Relaxed structures from a DFT study of an interstitial O2 molecule in amorphous In-Ga-Zn oxide (In:Ga:Zn = 2:3:1)

They can include metastable forms and reference structures, such as a clean host or a free molecule. Learned potentials proposed many of the starting structures, and made any amorphous part.

A periodic cell (Ga36In24O104Zn12, net moment 2 μB), relaxed in r2SCAN:
176
Lattice="12.9499 0 0 0 12.9499 0 0 0 12.9499" pbc="T T T"
O 11.776 9.63 0.029
O 7.906 6.325 0.098
In 11.627 3.179 0.186
O 0.279 6.916 0.172
Ga 0.355 12.865 0.353
Zn 10.024 10.354 0.47
O 0.291 1.867 0.552
O 6.327 8.766 0.637
O 5.02 0.756 0.693
Zn 9.547 5.543 0.751
O 6.766 11.365 0.951
In 6.541 5.142 1.239
O 1.523 11.587 1.212
O 3.13 5.52 1.435
O 10.113 2.03 1.493
O 9.521 11.948 1.534
In 3.038 0.199 1.646
O 2.649 2.481 1.564
Ga 8.341 2.474 1.559
In 12.242 8.344 1.614
O 5.496 3.35 1.691
O 12.489 4.299 1.828
O 12.132 12.601 1.81
In 1.125 5.746 1.897
O 10.396 6.796 1.879
O 1.946 8.404 1.886
Ga 7.811 12.445 1.94
In 3.97 7.71 2.108
Ga 6.629 9.824 2.15
O 8.305 4.25 2.155
O 10.225 9.498 2.263
O 7.445 1.159 2.505
Ga 10.897 0.782 2.586
In 0.774 2.518 2.627
O 5.654 6.453 2.574
Zn 5.519 1.318 2.66
In 3.73 3.939 2.766
O 4.956 9.537 2.861
O 7.738 8.436 3.033
O 4.438 12.504 3.017
O 0.014 6.932 3.122
Ga 9.528 7.987 3.051
In 0.577 11.65 3.143
O 1.654 0.602 3.288
Zn 11.471 5.716 3.256
O 12.869 9.601 3.256
Ga 9.632 11.005 3.282
O 7.659 11.168 3.389
O 12.049 1.889 3.588
O 1.668 4.226 3.643
Ga 1.64 8.749 3.77
Ga 4.114 10.889 3.812
Ga 6.745 7.114 3.885
O 4.397 2.152 4.031
Ga 8.542 4.214 4.04
O 10.212 12.672 3.976
O 3.138 7.648 4.092
O 2.304 10.604 4.163
O 9.33 2.463 4.409
O 8.172 6.069 4.418
O 10.651 7.542 4.494
O 4.475 4.766 4.627
O 10.316 4.868 4.564
Zn 2.87 1.167 4.715
O 9.992 10.099 4.831
O 7.059 3.307 4.853
In 11.245 3.006 5.1
In 11.87 9.213 5.146
Zn 6.929 11.637 5.205
O 12.577 11.563 5.194
Ga 5.269 3.242 5.266
O 5.865 7.647 5.384
O 5.038 11.084 5.39
Ga 1.425 4.376 5.521
In 4.012 6.529 5.607
O 0.907 8.789 5.639
Ga 11.039 12.582 5.643
Ga 8.104 1.927 5.675
Ga 9.658 6.501 5.667
O 7.003 0.497 5.865
O 2.279 2.838 6.006
O 12.576 4.348 6.037
O 2.002 6.009 6.161
O 2.37 0.182 6.254
O 11.302 1.316 6.317
In 1.384 11.326 6.325
O 8.764 8.029 6.514
O 6.74 5.251 6.611
Ga 9.451 9.959 6.586
O 7.606 10.31 6.592
Ga 6.905 8.43 6.703
Ga 1.199 7.504 6.92
O 5.307 2.74 7.039
O 7.834 4.894 6.978
O 10.083 11.777 7.013
Ga 4.406 10.755 7.059
O 11.189 9.414 7.26
Ga 1.943 1.65 7.358
O 8.809 2.427 7.353
O 10.126 5.986 7.404
O 2.738 10.26 7.429
Zn 5.898 0.816 7.472
O 12.465 7.078 7.533
O 4.436 5.945 7.623
Ga 12.115 5.212 7.679
O 5.455 9.302 7.657
In 10.824 1.9 8.244
Ga 4.983 4.193 8.206
O 5.23 12.038 8.154
O 7.025 7.35 8.28
Zn 6.734 10.747 8.336
O 0.531 11.689 8.258
O 0.367 1.78 8.357
O 2.233 7.801 8.418
Ga 8.844 6.987 8.476
In 11.508 11.192 8.501
O 0.765 4.899 8.631
O 2.989 1.109 8.819
O 11.329 3.855 8.768
Ga 7.762 2.682 8.887
Ga 11.645 8.051 8.926
O 3.386 3.852 9.017
In 5.051 7.737 9.042
O 7.106 0.959 9.069
In 2.561 5.803 9.078
O 11.211 0.22 9.338
O 6.509 4.013 9.251
O 9.777 8.45 9.271
In 2.106 9.764 9.457
O 12.688 9.442 9.641
O 8.068 10.948 9.623
In 1.077 0.228 9.722
Zn 0.307 3.369 9.701
Zn 4.318 12.716 9.896
O 8.688 5.878 9.99
O 9.15 2.873 10.073
O 4.045 9.194 10.126
Ga 3.26 2.453 10.177
O 4.577 6.077 10.244
O 11.696 6.644 10.264
O 2.578 11.754 10.275
Ga 7.506 12.614 10.33
Ga 9.233 9.779 10.44
In 10.393 4.766 10.457
O 10.724 10.899 10.646
In 6.722 5.668 10.674
O 4.751 1.586 10.794
O 1.432 2.149 10.806
O 6.528 7.867 11.024
O 1.897 6.142 11.082
O 5.921 12.048 11.061
Ga 10.816 12.853 11.101
O 8.901 0.159 11.396
O 12.43 4.304 11.443
Ga 0.094 6.07 11.42
Ga 12.524 10.188 11.416
O 1.407 9.684 11.642
O 12.675 12.216 11.629
Ga 9.11 2.062 11.73
O 10.925 1.62 11.841
O 3.304 3.473 12.02
In 4.92 9.096 11.976
In 3.651 5.593 12.168
O 8.915 9.294 12.175
Zn 2.44 11.309 12.224
O 5.721 4.752 12.296
In 5.347 2.578 12.549
O 9.878 4.164 12.458
Ga 7.623 8.045 12.519
O 2.265 0.433 12.632
Ga 1.984 2.289 12.658
O 7.617 2.38 12.792
Ga 5.459 12.106 12.828
O 3.742 7.633 12.897
Zn 1.836 8.251 12.851
O 4.166 10.819 12.909

A periodic cell (Ga36In24O104Zn12, net moment 2 μB), relaxed in HSE06:
176
Lattice="12.9499 0 0 0 12.9499 0 0 0 12.9499" pbc="T T T"
O 11.787 9.616 0.015
In 11.659 3.151 0.147
O 7.909 6.327 0.161
O 0.276 6.911 0.164
Ga 0.349 12.833 0.349
O 0.305 1.807 0.519
Zn 10.026 10.334 0.459
O 6.344 8.779 0.613
O 5.02 0.748 0.692
Zn 9.56 5.546 0.789
O 6.751 11.369 0.963
O 1.522 11.583 1.212
In 6.539 5.135 1.263
O 3.106 5.506 1.443
O 10.116 2.013 1.475
O 9.509 11.939 1.517
O 2.655 2.449 1.561
Ga 8.353 2.473 1.573
In 12.248 8.343 1.605
In 3.028 0.19 1.65
O 5.477 3.359 1.696
O 12.597 4.211 1.719
O 12.138 12.582 1.819
In 1.095 5.7 1.861
O 10.411 6.816 1.917
O 1.957 8.423 1.888
Ga 7.81 12.442 1.937
In 3.95 7.69 2.125
Ga 6.616 9.823 2.137
O 8.3 4.243 2.176
O 10.231 9.51 2.257
O 7.44 1.155 2.491
Ga 10.917 0.787 2.572
In 0.776 2.502 2.591
O 5.656 6.465 2.571
Zn 5.51 1.306 2.656
In 3.712 3.926 2.764
O 4.95 9.527 2.852
O 7.732 8.448 3.029
O 4.423 12.483 3.001
O 0.05 6.925 3.096
Ga 9.521 8.022 3.054
In 0.589 11.632 3.139
O 1.645 0.593 3.284
O 12.866 9.589 3.252
Ga 9.638 11.026 3.26
Zn 11.448 5.894 3.442
O 7.665 11.177 3.386
O 12.047 1.916 3.562
O 1.665 4.193 3.64
Ga 1.636 8.738 3.771
Ga 4.104 10.873 3.808
Ga 6.738 7.133 3.886
O 4.394 2.149 4.033
O 10.227 12.686 3.958
Ga 8.544 4.233 4.057
O 3.136 7.644 4.102
O 2.297 10.59 4.165
O 9.33 2.489 4.425
O 8.161 6.084 4.423
O 10.644 7.562 4.512
O 4.459 4.759 4.622
O 10.306 4.887 4.611
Zn 2.839 1.19 4.717
O 10.022 10.133 4.805
O 7.063 3.322 4.871
In 11.25 3.019 5.072
In 11.878 9.25 5.151
O 12.597 11.56 5.193
Zn 6.91 11.664 5.196
Ga 5.271 3.242 5.255
O 5.851 7.648 5.385
O 5.019 11.079 5.388
Ga 1.431 4.369 5.506
In 4.011 6.518 5.606
O 0.886 8.75 5.628
Ga 11.055 12.589 5.62
Ga 8.112 1.948 5.694
Ga 9.594 6.568 5.704
O 7.005 0.524 5.861
O 2.266 2.836 6.02
O 12.583 4.342 6.032
O 2.002 5.999 6.156
O 2.348 0.199 6.261
O 11.331 1.328 6.281
O 8.72 8.131 6.385
In 1.381 11.355 6.351
Ga 9.436 9.981 6.543
O 6.747 5.267 6.628
O 7.594 10.367 6.594
Ga 6.897 8.47 6.681
Ga 1.177 7.479 6.915
O 5.296 2.758 7.031
O 7.816 4.869 6.96
O 10.105 11.78 6.984
Ga 4.404 10.748 7.063
O 11.171 9.417 7.254
Ga 1.929 1.658 7.369
O 8.834 2.411 7.372
O 10.032 6.067 7.435
O 2.726 10.274 7.439
Zn 5.907 0.829 7.47
O 12.442 7.041 7.534
O 4.436 5.957 7.631
Ga 12.172 5.181 7.694
O 5.458 9.305 7.668
O 5.221 12.047 8.143
In 10.883 1.9 8.203
Ga 4.984 4.197 8.207
O 7.059 7.386 8.256
Zn 6.739 10.777 8.328
O 0.497 11.727 8.251
O 0.356 1.778 8.381
O 2.182 7.788 8.422
In 11.494 11.192 8.489
O 0.802 4.876 8.639
Ga 8.827 6.973 8.574
O 11.304 3.871 8.743
O 2.98 1.12 8.822
Ga 7.784 2.681 8.899
Ga 11.632 8.043 8.918
O 3.401 3.862 9.037
O 7.108 0.969 9.074
In 2.579 5.813 9.091
In 5.108 7.717 9.054
O 6.521 4.02 9.235
O 11.146 0.218 9.306
O 9.772 8.453 9.284
In 2.134 9.726 9.465
O 12.675 9.438 9.629
O 8.052 10.952 9.644
In 1.112 0.214 9.719
Zn 0.323 3.361 9.727
Zn 4.329 12.721 9.899
O 9.123 2.92 10.118
O 8.672 5.878 10.073
O 4.057 9.135 10.131
Ga 3.271 2.459 10.184
O 2.587 11.728 10.248
O 4.584 6.069 10.254
O 11.695 6.632 10.258
Ga 7.508 12.626 10.335
Ga 9.233 9.791 10.44
In 10.392 4.757 10.467
O 10.722 10.907 10.634
In 6.704 5.62 10.704
O 4.758 1.603 10.803
O 1.457 2.122 10.809
O 6.529 7.819 11.033
O 1.9 6.123 11.087
O 5.925 12.078 11.068
Ga 10.812 12.86 11.073
O 8.901 0.171 11.394
O 12.439 4.294 11.406
Ga 0.095 6.062 11.412
Ga 12.527 10.182 11.399
O 1.41 9.671 11.624
O 12.675 12.205 11.615
Ga 9.108 2.062 11.744
O 10.922 1.619 11.822
O 3.303 3.463 12.035
In 4.918 9.053 11.985
In 3.645 5.576 12.178
O 8.916 9.275 12.161
Zn 2.45 11.298 12.207
O 5.715 4.745 12.323
O 9.932 4.189 12.482
Ga 7.631 8.022 12.516
O 2.302 0.398 12.626
In 5.343 2.569 12.568
Ga 2.003 2.246 12.656
O 7.627 2.398 12.808
Ga 5.452 12.096 12.828
O 3.746 7.606 12.914
Zn 1.84 8.244 12.859
O 4.179 10.794 12.87

A periodic cell (Ga36In24O104Zn12, charge -1, net moment 1 μB), relaxed in r2SCAN:
176
Lattice="12.9499 0 0 0 12.9499 0 0 0 12.9499" pbc="T T T"
O 11.741 9.61 0.062
In 11.604 3.146 0.176
O 0.231 6.92 0.203
O 7.961 6.417 0.362
Ga 0.311 12.848 0.363
O 0.27 1.83 0.536
Zn 9.975 10.274 0.536
O 4.992 0.791 0.682
O 6.237 8.812 0.659
Zn 9.577 5.486 0.84
O 6.735 11.414 0.976
O 1.491 11.592 1.216
In 6.551 5.154 1.279
O 3.063 5.525 1.417
O 10.106 1.965 1.49
In 3.004 0.217 1.638
O 2.611 2.483 1.55
Ga 8.345 2.456 1.56
O 9.497 11.864 1.579
O 5.468 3.374 1.676
In 12.136 8.315 1.667
O 12.507 4.231 1.794
O 12.105 12.599 1.843
In 1.059 5.704 1.883
O 10.491 6.749 1.936
O 1.93 8.479 1.892
Ga 7.816 12.452 1.98
O 8.32 4.205 2.142
In 3.923 7.767 2.084
Ga 6.556 9.89 2.152
O 10.151 9.37 2.338
O 7.426 1.169 2.508
O 5.55 6.481 2.537
Ga 10.878 0.768 2.647
Zn 5.498 1.328 2.635
In 0.731 2.506 2.624
In 3.691 3.945 2.734
O 4.899 9.574 2.893
O 7.662 8.598 3.03
O 4.404 12.515 2.988
Ga 9.386 7.791 3.096
O 0.087 6.948 3.182
In 0.549 11.641 3.153
O 1.623 0.603 3.292
O 12.822 9.598 3.276
Ga 9.57 10.924 3.322
O 7.622 11.227 3.439
Zn 11.498 5.855 3.483
O 12.023 1.887 3.64
O 1.636 4.211 3.648
O 8.265 6.255 3.831
Ga 6.691 7.206 3.766
Ga 1.596 8.726 3.772
Ga 4.06 10.928 3.822
O 4.368 2.144 4.01
O 10.168 12.636 4.001
Ga 8.524 4.325 4.057
O 3.13 7.674 4.1
O 2.256 10.623 4.185
O 9.308 2.537 4.409
O 4.43 4.745 4.582
O 10.643 7.534 4.587
Zn 2.844 1.17 4.714
O 10.312 4.916 4.658
O 7.012 3.36 4.782
O 9.968 10.112 4.905
In 11.214 3.016 5.149
Ga 5.247 3.243 5.231
In 11.849 9.226 5.172
O 12.528 11.562 5.227
Zn 6.914 11.66 5.244
O 5.935 7.538 5.38
O 4.991 11.186 5.388
Ga 1.421 4.375 5.524
In 4.044 6.508 5.557
O 0.904 8.796 5.649
Ga 8.059 2.014 5.655
Ga 10.966 12.558 5.683
O 7.012 0.537 5.86
Ga 9.784 6.51 5.884
O 2.271 2.83 6.005
O 12.573 4.374 6.059
O 8.281 5.29 6.144
O 2.045 5.992 6.167
O 2.358 0.172 6.26
In 1.343 11.33 6.33
O 11.206 1.305 6.354
O 8.74 7.996 6.607
Ga 9.412 9.919 6.649
O 7.566 10.284 6.614
Ga 6.871 8.405 6.72
Ga 1.315 7.529 6.915
O 5.338 2.744 7.003
Ga 4.352 10.819 7.042
O 10.062 11.731 7.083
O 8.754 2.494 7.344
O 7.768 5.268 7.349
O 11.164 9.349 7.289
Ga 1.946 1.65 7.365
O 2.698 10.27 7.434
Zn 5.92 0.804 7.471
O 4.554 5.916 7.536
O 5.348 9.308 7.542
O 10.357 6.194 7.65
O 12.663 7.085 7.639
Ga 12.162 5.234 7.741
Ga 5.024 4.2 8.144
O 5.217 12.039 8.168
O 0.366 1.744 8.346
In 10.713 1.895 8.284
O 0.523 11.627 8.303
O 6.923 7.529 8.413
O 2.438 7.77 8.389
Zn 6.651 10.646 8.379
Ga 8.719 6.95 8.528
In 11.493 11.139 8.546
O 0.786 4.811 8.649
O 2.998 1.113 8.817
O 11.323 3.832 8.784
Ga 7.716 2.73 8.876
In 4.817 7.762 8.898
Ga 11.554 7.988 8.877
O 3.423 3.852 8.977
O 7.104 0.979 9.064
In 2.529 5.75 9.119
O 11.211 0.208 9.345
O 6.437 3.991 9.325
O 9.701 8.438 9.307
In 2.065 9.812 9.468
O 8.001 10.924 9.64
In 1.054 0.228 9.721
Zn 0.243 3.316 9.724
O 12.625 9.388 9.662
Zn 4.302 12.732 9.907
O 9.14 2.857 10.043
O 8.616 5.875 10.063
O 4.044 9.283 10.095
Ga 3.263 2.473 10.16
O 4.481 6.144 10.226
O 11.655 6.613 10.284
O 2.555 11.779 10.288
Ga 7.477 12.614 10.312
In 10.356 4.781 10.456
Ga 9.171 9.756 10.472
In 6.605 5.736 10.62
O 10.673 10.882 10.66
O 4.744 1.606 10.798
O 1.432 2.144 10.797
O 1.842 6.144 11.098
O 6.505 7.831 11.138
O 5.895 12.073 11.067
Ga 10.786 12.834 11.103
O 8.874 0.157 11.378
Ga 12.465 10.154 11.429
O 12.414 4.284 11.456
Ga 0.046 6.06 11.453
O 1.367 9.698 11.638
O 12.629 12.193 11.647
Ga 9.082 2.06 11.712
O 10.897 1.614 11.819
In 4.895 9.094 11.949
O 3.284 3.491 12.006
In 3.612 5.62 12.19
O 8.854 9.3 12.215
Zn 2.415 11.314 12.235
O 5.707 4.825 12.313
In 5.343 2.618 12.537
O 9.856 4.156 12.462
O 2.256 0.428 12.623
Ga 1.968 2.282 12.645
Ga 7.578 8.043 12.622
O 7.603 2.371 12.788
Ga 5.43 12.131 12.833
O 3.672 7.665 12.877
Zn 1.765 8.276 12.878
O 4.148 10.831 12.899

A periodic cell (Ga36In24O104Zn12, charge -1, net moment 1 μB), relaxed in HSE06:
176
Lattice="12.9499 0 0 0 12.9499 0 0 0 12.9499" pbc="T T T"
In 11.615 3.135 0.15
O 11.747 9.591 0.056
O 0.232 6.917 0.203
O 7.95 6.414 0.367
Ga 0.299 12.836 0.374
O 0.273 1.808 0.519
Zn 9.975 10.246 0.538
O 6.258 8.832 0.632
O 4.981 0.785 0.682
Zn 9.568 5.493 0.844
O 6.72 11.425 1.003
O 1.486 11.603 1.229
In 6.543 5.154 1.277
O 3.044 5.514 1.423
O 10.107 1.963 1.496
O 2.605 2.468 1.548
In 2.987 0.219 1.644
Ga 8.35 2.455 1.56
O 9.492 11.843 1.58
O 5.45 3.389 1.665
O 12.55 4.197 1.733
In 12.138 8.316 1.673
In 1.044 5.692 1.867
O 10.49 6.757 1.945
O 1.938 8.477 1.906
O 12.112 12.603 1.867
Ga 7.825 12.444 1.995
O 8.304 4.201 2.146
In 3.912 7.757 2.102
Ga 6.551 9.883 2.141
O 10.158 9.366 2.346
O 7.422 1.165 2.491
O 5.56 6.497 2.521
Zn 5.491 1.312 2.629
In 0.725 2.503 2.604
Ga 10.89 0.783 2.656
In 3.675 3.936 2.726
O 4.894 9.575 2.876
O 7.661 8.601 3.022
O 4.376 12.512 2.988
Ga 9.385 7.797 3.1
O 0.087 6.94 3.158
In 0.555 11.635 3.16
O 1.61 0.609 3.292
O 12.825 9.596 3.282
Ga 9.581 10.927 3.322
Zn 11.484 5.909 3.524
O 7.638 11.228 3.451
O 12.021 1.92 3.637
O 1.624 4.195 3.643
O 8.268 6.263 3.829
Ga 6.695 7.211 3.76
Ga 1.602 8.732 3.783
Ga 4.056 10.921 3.819
O 4.37 2.151 4.002
O 10.184 12.642 4
Ga 8.524 4.333 4.058
O 3.141 7.683 4.113
O 2.253 10.62 4.191
O 9.306 2.556 4.431
O 4.425 4.75 4.561
O 10.639 7.545 4.601
Zn 2.831 1.188 4.706
O 10.309 4.923 4.667
O 7.013 3.372 4.788
O 9.993 10.121 4.905
In 11.213 3.025 5.151
Ga 5.246 3.255 5.217
In 11.859 9.235 5.182
O 12.546 11.576 5.236
Zn 6.907 11.659 5.249
O 5.942 7.533 5.375
O 4.982 11.168 5.386
Ga 1.414 4.376 5.515
In 4.046 6.501 5.55
O 0.893 8.76 5.64
Ga 8.049 2.027 5.662
Ga 10.974 12.569 5.682
O 7.013 0.545 5.857
Ga 9.774 6.514 5.892
O 2.272 2.842 6.003
O 12.569 4.372 6.064
O 8.27 5.299 6.148
O 2.046 5.987 6.157
O 2.369 0.191 6.263
O 11.193 1.321 6.357
In 1.341 11.375 6.356
O 8.747 8.002 6.605
Ga 9.421 9.921 6.639
O 7.572 10.275 6.615
Ga 6.876 8.401 6.716
Ga 1.3 7.508 6.917
O 5.326 2.764 6.99
Ga 4.348 10.799 7.042
O 10.069 11.735 7.071
O 7.762 5.272 7.33
O 11.168 9.371 7.298
Ga 1.975 1.671 7.366
O 8.73 2.489 7.359
O 2.681 10.291 7.447
Zn 5.922 0.803 7.464
O 4.567 5.928 7.523
O 5.341 9.293 7.54
O 10.341 6.173 7.647
O 12.643 7.084 7.644
Ga 12.15 5.231 7.749
Ga 5.013 4.212 8.136
O 5.219 12.026 8.156
O 0.405 1.744 8.348
In 10.666 1.903 8.276
O 0.497 11.667 8.297
O 6.941 7.55 8.413
O 2.419 7.758 8.391
Zn 6.653 10.639 8.37
Ga 8.727 6.952 8.539
In 11.487 11.162 8.542
O 0.776 4.827 8.661
O 3.031 1.129 8.814
O 11.312 3.82 8.786
Ga 7.696 2.728 8.893
In 4.838 7.741 8.895
Ga 11.573 8.001 8.9
O 3.417 3.868 8.979
O 7.093 0.977 9.069
In 2.517 5.757 9.142
O 11.17 0.229 9.33
O 6.426 4 9.313
O 9.72 8.428 9.315
In 2.088 9.787 9.481
In 1.111 0.235 9.69
Zn 0.245 3.305 9.712
O 12.65 9.395 9.668
O 7.99 10.914 9.651
Zn 4.325 12.741 9.908
O 9.12 2.863 10.053
O 8.609 5.863 10.062
O 4.048 9.239 10.1
Ga 3.277 2.49 10.165
O 4.477 6.136 10.223
O 11.659 6.609 10.293
O 2.565 11.769 10.265
Ga 7.48 12.609 10.311
In 10.354 4.78 10.456
Ga 9.182 9.759 10.462
In 6.601 5.717 10.627
O 10.68 10.884 10.631
O 4.751 1.631 10.81
O 1.455 2.131 10.79
O 1.844 6.129 11.114
O 6.493 7.799 11.144
O 5.903 12.1 11.079
Ga 10.791 12.839 11.09
O 8.878 0.154 11.368
O 12.418 4.274 11.439
Ga 12.477 10.16 11.432
Ga 0.046 6.046 11.458
O 1.378 9.701 11.644
Ga 9.075 2.048 11.71
O 12.607 12.18 11.668
O 10.883 1.61 11.824
O 3.278 3.49 12.017
In 4.889 9.063 11.954
In 3.612 5.61 12.197
O 8.862 9.282 12.197
Zn 2.424 11.322 12.225
O 5.702 4.821 12.314
O 9.887 4.175 12.463
O 2.264 0.41 12.626
Ga 1.973 2.26 12.639
In 5.336 2.615 12.552
Ga 7.582 8.033 12.607
O 7.612 2.378 12.791
Ga 5.429 12.125 12.841
O 3.678 7.646 12.895
Zn 1.768 8.273 12.892
O 4.159 10.817 12.864

A periodic cell (Ga36In24O104Zn12, charge -2), relaxed in r2SCAN:
176
Lattice="12.9499 0 0 0 12.9499 0 0 0 12.9499" pbc="T T T"
O 7.86 6.297 0.126
O 0.315 6.862 0.097
In 11.64 3.214 0.168
O 11.896 9.657 0.204
Ga 0.394 12.886 0.327
Zn 10.02 10.397 0.424
O 0.292 1.873 0.538
O 6.364 8.779 0.53
O 5.034 0.744 0.667
Zn 9.509 5.554 0.745
O 6.782 11.363 0.923
In 6.486 5.148 1.222
O 1.552 11.599 1.205
O 10.05 2.06 1.436
O 3.081 5.523 1.39
In 3.059 0.216 1.649
O 2.64 2.478 1.569
Ga 8.29 2.519 1.599
In 12.287 8.293 1.625
O 9.509 12.109 1.599
O 5.445 3.355 1.69
O 12.143 12.585 1.746
O 12.472 4.265 1.801
O 1.843 8.462 1.814
In 1.076 5.685 1.855
O 10.38 6.814 1.866
In 3.882 7.726 2.023
Ga 7.757 12.469 1.957
Ga 6.622 9.785 2.079
O 8.236 4.285 2.202
O 10.086 9.556 2.209
Ga 10.79 0.694 2.445
O 7.373 1.189 2.493
O 5.573 6.487 2.523
In 0.732 2.468 2.631
Zn 5.478 1.395 2.752
In 3.701 3.953 2.783
O 4.921 9.558 2.769
Ga 9.472 8.022 3.004
O 7.668 8.401 3.008
O 4.446 12.539 3.043
O -0.001 6.89 3.107
In 0.553 11.666 3.138
O 1.664 0.603 3.299
O 12.818 9.594 3.285
Ga 9.6 11.022 3.281
Zn 11.39 5.797 3.356
O 7.633 11.139 3.354
O 11.953 1.826 3.487
O 1.626 4.17 3.608
Ga 1.594 8.799 3.756
Ga 4.123 10.892 3.789
Ga 6.628 7.119 3.887
O 3.068 7.705 3.982
O 10.209 12.673 3.965
O 4.391 2.241 4.125
Ga 8.436 4.237 4.093
O 2.302 10.618 4.125
O 9.216 2.457 4.341
O 8.016 6.054 4.469
O 10.559 7.493 4.463
O 4.337 4.849 4.59
O 10.229 4.849 4.555
Zn 2.883 1.196 4.766
O 10.02 10.086 4.794
In 11.147 2.951 4.998
O 7.01 3.39 5.036
In 11.849 9.098 5.159
Zn 6.963 11.553 5.175
O 12.604 11.582 5.191
O 5.742 7.731 5.348
Ga 5.202 3.441 5.448
O 5.048 11.06 5.373
Ga 1.405 4.347 5.48
In 3.801 6.648 5.57
Ga 11.06 12.588 5.588
Ga 8.064 1.939 5.681
Ga 9.485 6.497 5.677
O 0.915 8.82 5.67
O 7.142 0.398 5.782
O 12.55 4.185 5.946
O 2.238 2.818 6.065
O 1.812 6.029 6.058
O 2.244 0.153 6.236
O 11.326 1.311 6.284
O 8.683 8.116 6.338
In 1.384 11.219 6.324
Ga 9.425 9.933 6.536
O 7.61 10.36 6.628
Ga 6.87 8.377 6.678
O 10.085 11.779 6.937
O 5.267 2.296 6.995
O 5.566 4.862 7.026
Ga 1.132 7.584 7.106
Ga 4.498 10.72 7.072
O 11.178 9.401 7.206
O 8.87 2.41 7.318
O 9.689 5.812 7.349
O 12.258 6.891 7.293
Zn 6.077 0.582 7.397
Ga 1.839 1.585 7.37
O 4.561 5.882 7.36
O 2.816 10.266 7.417
Ga 12.24 5.083 7.569
O 5.554 9.32 7.716
O 2.898 7.495 7.922
In 10.901 1.848 8.242
O 6.934 7.216 8.195
O 5.312 11.951 8.211
Ga 5.175 3.569 8.319
O 0.259 1.664 8.427
Zn 6.892 10.674 8.447
In 11.49 11.246 8.383
O 0.563 11.568 8.364
O 0.873 4.754 8.52
Ga 8.722 6.884 8.517
O 11.368 3.863 8.7
O 0.596 8.571 8.659
O 2.882 1.061 8.837
Ga 11.68 8.096 8.802
Ga 7.919 2.541 8.899
In 2.67 5.654 8.934
In 4.928 7.713 8.924
O 7.244 0.825 9.013
O 3.504 3.728 8.982
O 9.688 8.348 9.134
O 10.969 0.104 9.394
In 2.086 9.829 9.41
O 6.598 3.715 9.452
Zn 0.279 3.354 9.726
O 8.284 10.928 9.706
In 1.083 0.165 9.824
Zn 4.368 12.68 9.881
O 9.295 2.884 10.041
O 11.524 9.796 9.97
O 8.619 5.843 10.08
O 4.553 6.015 10.122
O 3.951 9.131 10.108
Ga 3.208 2.389 10.197
O 11.717 6.654 10.176
O 2.656 11.742 10.309
In 10.414 4.821 10.374
Ga 7.579 12.566 10.372
Ga 9.566 9.722 10.472
In 6.63 5.604 10.6
O 4.751 1.559 10.756
O 1.402 2.153 10.828
O 1.906 6.076 10.913
O 6.458 7.796 10.979
O 5.962 11.98 11.041
Ga 10.611 0.011 11.211
Ga 0.117 6.09 11.321
O 12.425 4.323 11.389
O 8.731 0.425 11.499
O 1.232 9.716 11.508
Ga 12.376 10.38 11.569
O 10.4 11.204 11.635
O 12.801 12.296 11.56
O 10.922 1.699 11.839
Ga 9.098 2.289 11.789
In 4.924 9.075 11.908
O 3.297 3.456 11.994
In 3.598 5.61 12.102
O 9.084 9.022 12.117
Zn 2.416 11.262 12.225
O 5.626 4.792 12.282
O 9.885 4.193 12.418
Ga 7.641 7.983 12.404
In 5.34 2.58 12.535
O 2.298 0.452 12.628
Ga 1.988 2.301 12.681
O 7.567 2.612 12.822
O 3.654 7.663 12.823
Zn 1.745 8.326 12.773
Ga 5.459 12.087 12.8
O 4.164 10.793 12.873
